Relaxed crystal structures

AgTe5 (Cmcm), relaxed in r2SCAN+rVV10:
{"group": "Cmcm", "cell": {"a": 6.091, "b": 8.624, "c": 13.468}, "sites": [["Ag", "4c", 0, 0.1218, 0.25], ["Te", "4c", 0, 0.6148, 0.25], ["Te", "8f", 0, 0.117, 0.5958], ["Te", "8f", 0, 0.3611, 0.0982]]}

Cu2Te3 (C2/m), relaxed in r2SCAN+rVV10:
{"group": "C2/m", "cell": {"a": 7.331, "b": 3.928, "c": 16.109, "beta": 97.47}, "sites": [["Cu", "4i", 0.0523, 0, 0.1629], ["Cu", "4i", 0.1381, 0, 0.4695], ["Te", "4i", 0.2272, 0, 0.758], ["Te", "4i", 0.3109, 0, 0.0692], ["Te", "4i", 0.4178, 0, 0.3961]]}

Cu2Te3 (C2/m), relaxed in r2SCAN+rVV10:
{"group": "C2/m", "cell": {"a": 19.2, "b": 3.832, "c": 7.139, "beta": 103.45}, "sites": [["Cu", "4i", 0.2996, 0, 0.9934], ["Cu", "4i", 0.8952, 0, 0.0898], ["Te", "4i", 0.783, 0, 0.7538], ["Te", "4i", 0.3826, 0, 0.3293], ["Te", "4i", 0.961, 0, 0.8074]]}

Na3Sb (P63/mmc), relaxed in r2SCANh:
{"group": "P6_3/mmc", "cell": {"a": 5.329, "c": 9.473}, "sites": [["Na", "2b", 0, 0, 0.25], ["Na", "4f", "1/3", "2/3", 0.5831], ["Sb", "2c", "1/3", "2/3", 0.25]]}
